Relaxed structures: P6322 SrTa4O11(11-20) on I41/amd CaCrO4(110)

1 cell of SrTa4O11(11-20) on 4 of CaCrO4(110), with [1-100] along [1-13]; the film is strained by +0.5% and −4.9% in the plane and +2.6% along its normal. The learned potential PET-MAD placed the film on the substrate, for up to three pairs of terminations. DFT then relaxed up to 6 Å on each side of the interface, with the rest of the substrate held and the rest of the film rigid, and the same atoms of each slab alone.

The strained slab of P6322 SrTa4O11(11-20) alone (132 O, 12 Sr and 48 Ta atoms), relaxed in r2SCAN+rVV10:
192
Lattice="0.553 10.6678 0 -11.9715 0 0 0 0 33.6" pbc="T T F"
O -1.818 4.172 6.941
O -10.801 8.109 6.862
O -7.485 9.118 7.585
O -4.891 3.113 7.715
O -10.41 4.096 7.75
O -2.148 8.071 7.774
Ta -0.378 4.15 7.949
Ta -0.223 8.081 7.948
O -6.517 0.797 7.962
O -8.022 3.213 8.303
O -0.27 6.102 8.319
O -4.449 9.05 8.359
Ta -6.324 2.543 8.605
O -8.001 5.795 8.642
Ta -6.142 9.715 8.602
O -0.544 2.327 8.714
O -4.526 6.449 8.707
O -0.064 9.805 8.822
Sr -9.148 7.992 8.884
Sr -3.363 4.26 9.203
Ta -9.366 4.205 9.334
Ta -6.284 6.143 9.306
Ta -3.163 7.954 9.383
O -5.893 4.322 9.727
O -6.685 7.973 9.718
O -0.938 4.367 9.835
O -11.459 7.785 9.779
O -10.322 5.648 10.146
O -2.149 6.518 10.174
O -10.468 2.941 10.368
O -2.079 9.2 10.427
O -6.339 2.093 10.512
O -6.145 10.155 10.538
Ta -0.442 2.509 10.606
Ta -0.233 6.092 10.618
Ta -0.109 9.433 10.757
O -0.585 0.701 10.936
O -8.189 4.12 11.04
O -2.333 2.699 11.143
O -4.341 8.079 11.068
O -10.172 9.557 11.166
O -6.307 6.154 11.296
Ta -6.41 4.161 11.724
Ta -6.129 8.172 11.719
O -4.516 3.908 11.797
O -8.007 8.399 11.85
Ta -6.528 0.827 11.982
O -0.314 7.579 11.986
O -0.152 4.939 12.124
O -8.419 0.518 12.241
O -4.646 1.156 12.273
Sr -9.513 2.692 12.732
Sr -3.026 9.648 12.739
Ta -3.396 2.646 12.756
O -0.094 2.581 12.767
Ta -9.101 9.699 12.753
O -0.478 9.766 12.818
O -6.909 2.603 12.857
O -5.596 9.729 12.858
O -10.663 0.535 13.474
O -2.397 1.156 13.479
O -6.356 4.83 13.6
O -6.151 7.524 13.601
O -2.299 3.935 13.781
O -10.209 8.421 13.781
Ta -0.545 0.842 13.859
Ta -0.41 4.266 13.989
Ta -0.127 8.087 13.99
O -0.268 6.177 14.266
O -4.523 2.795 14.43
O -10.492 4.176 14.424
O -2.016 8.177 14.425
O -7.987 9.564 14.433
O -6.529 0.843 14.561
Ta -6.392 2.741 14.863
Ta -6.117 9.608 14.862
O -8.268 3.115 15.007
Ta -6.254 6.175 15.011
O -4.238 9.243 15.009
O -0.476 2.19 15.235
O -0.06 10.162 15.235
O -8.144 5.851 15.372
O -4.364 6.502 15.37
Ta -9.342 4.388 15.997
O -5.942 4.412 16.015
Sr -3.353 4.368 16.025
O -0.754 4.424 16.025
O -6.565 7.942 16.014
O 0.218 7.931 16.024
Sr -9.154 7.986 16.023
Ta -3.169 7.968 15.996
O -10.386 5.869 16.676
O -2.12 6.49 16.681
O -6.427 2.189 16.803
O -6.08 10.164 16.802
O -10.486 3.087 16.983
O -2.022 9.269 16.983
Ta -0.269 6.176 17.061
Ta -0.404 2.753 17.192
Ta -0.133 9.6 17.191
O -0.544 0.843 17.468
O -2.292 2.843 17.627
O -8.263 4.231 17.635
O -4.247 8.129 17.632
O -10.216 9.509 17.626
O -6.253 6.177 17.763
Ta -6.394 4.274 18.064
Ta -6.115 8.075 18.065
Ta -6.531 0.841 18.213
O -4.514 3.909 18.211
O -7.992 8.449 18.209
O -0.336 4.828 18.437
O -0.199 7.524 18.437
O -8.42 0.517 18.574
O -4.641 1.168 18.572
O -6.842 2.608 19.216
Ta -3.446 2.634 19.198
O -0.059 2.597 19.226
Sr -9.43 2.652 19.226
Ta -9.065 9.721 19.199
O -5.665 9.746 19.217
Sr -3.077 9.702 19.227
O -0.477 9.758 19.227
O -10.663 0.535 19.878
O -2.397 1.156 19.883
O -6.356 4.83 20.004
O -6.151 7.524 20.005
O -2.299 3.935 20.185
O -10.209 8.421 20.185
Ta -0.545 0.842 20.264
Ta -0.41 4.266 20.393
Ta -0.127 8.087 20.394
O -0.268 6.177 20.67
O -4.523 2.795 20.834
O -10.492 4.176 20.828
O -2.016 8.177 20.829
O -7.987 9.564 20.837
O -6.529 0.843 20.965
Ta -6.352 2.733 21.322
Ta -6.154 9.591 21.312
Ta -6.256 6.166 21.434
O -8.262 3.03 21.484
O -4.24 9.324 21.484
O -0.475 2.171 21.708
O -8.206 5.843 21.661
O -4.302 6.504 21.653
O -0.06 10.175 21.705
Ta -9.265 4.425 22.356
Sr -3.394 4.391 22.361
O -0.777 4.434 22.401
Ta -3.245 7.919 22.352
O 0.242 7.914 22.401
Sr -9.116 7.957 22.356
O -5.905 4.509 22.464
O -6.6 7.844 22.452
O -5.94 2.04 23.098
O -10.389 5.826 23.147
O -2.118 6.526 23.146
O -6.551 10.302 23.093
O -10.419 3.039 23.402
O -2.089 9.309 23.4
Ta -0.271 2.926 23.597
Ta -0.268 6.173 23.631
Ta -0.267 9.422 23.594
O -8.175 4.198 23.985
O -4.337 8.145 23.983
O -0.544 0.843 24.064
O -2.374 2.843 24.053
O -10.13 9.502 24.051
Ta -6.526 0.832 24.473
O -0.37 4.671 24.745
O -6.266 6.177 24.666
O -0.171 7.676 24.745
O -8.615 0.682 25.009
O -4.437 0.987 25.007
Ta -6.62 4.361 25.11
Ta -5.886 7.985 25.114
Ta -3.451 2.44 25.466
Ta -9.056 9.903 25.467
O -6.876 2.369 25.55
O -11.722 2.483 25.633
O -4.602 3.88 25.559
O -7.903 8.467 25.568
O -0.785 9.868 25.628
O -5.628 9.972 25.563
Sr -9.359 3.026 25.748
Sr -3.14 9.303 25.746
Ta -0.545 0.841 26.046
O -7.587 4.655 26.557
O -4.915 7.68 26.556
O -10.868 0.023 26.746
O -2.193 1.659 26.749
